Relaxed structures from a DFT study of rutile TiO2 with 2 Y for Ti and 1 O vacancy in 8 formula units; lowest arrangement found, (001) film at +2% biaxial strain

They can include metastable forms, forms that only their symmetry keeps from distorting, and reference structures, such as a clean host or a free molecule. Many lattices were held, and may come from another functional. Learned potentials proposed many of the starting structures, and made any amorphous part.

A crystal, started in the rutile structure (Ti6Y2O15), relaxed in PBEsol while clamped as a (001) film:
{"group": "Imm2", "cell": {"a": 6.474, "b": 12.334, "c": 7.23}, "sites": [["O", "2a", 0, 0, 0.3012], ["O", "2a", 0, 0, 0.661], ["O", "2b", 0, 0.5, 0.3121], ["O", "4d", 0, 0.2462, 0.6473], ["O", "4d", 0, 0.2495, 0.2966], ["O", "8e", 0.1997, 0.3919, 0.9903], ["O", "8e", 0.2122, 0.1092, 0.0026], ["Ti", "2a", 0, 0, 0.0517], ["Ti", "2b", 0, 0.5, 0.0584], ["Ti", "4d", 0, 0.1169, 0.5024], ["Ti", "4d", 0, 0.3573, 0.4556], ["Y", "4d", 0, 0.2497, 0.9577]]}

A crystal, started in the rutile structure (Ti6Y2O15), relaxed in r2SCAN+rVV10 while clamped as a (001) film:
{"group": "Imm2", "cell": {"a": 6.472, "b": 12.401, "c": 7.202}, "sites": [["O", "2a", 0, 0, 0.3004], ["O", "2a", 0, 0, 0.6637], ["O", "2b", 0, 0.5, 0.3098], ["O", "4d", 0, 0.2452, 0.6477], ["O", "4d", 0, 0.2504, 0.2966], ["O", "8e", 0.2002, 0.3921, 0.9881], ["O", "8e", 0.213, 0.109, 0.0036], ["Ti", "2a", 0, 0, 0.0505], ["Ti", "2b", 0, 0.5, 0.0555], ["Ti", "4d", 0, 0.1166, 0.5032], ["Ti", "4d", 0, 0.3578, 0.4563], ["Y", "4d", 0, 0.2497, 0.9603]]}

A crystal, started in the rutile structure (Ti6Y2O15), relaxed in LDA while clamped as a (001) film:
{"group": "Imm2", "cell": {"a": 6.43, "b": 12.255, "c": 7.124}, "sites": [["O", "2a", 0, 0, 0.301], ["O", "2a", 0, 0, 0.6642], ["O", "2b", 0, 0.5, 0.3137], ["O", "4d", 0, 0.2465, 0.648], ["O", "4d", 0, 0.2481, 0.2957], ["O", "8e", 0.2001, 0.3921, 0.9903], ["O", "8e", 0.2126, 0.109, 0.0015], ["Ti", "2a", 0, 0, 0.0481], ["Ti", "2b", 0, 0.5, 0.0578], ["Ti", "4d", 0, 0.1169, 0.502], ["Ti", "4d", 0, 0.3572, 0.4556], ["Y", "4d", 0, 0.2498, 0.9602]]}
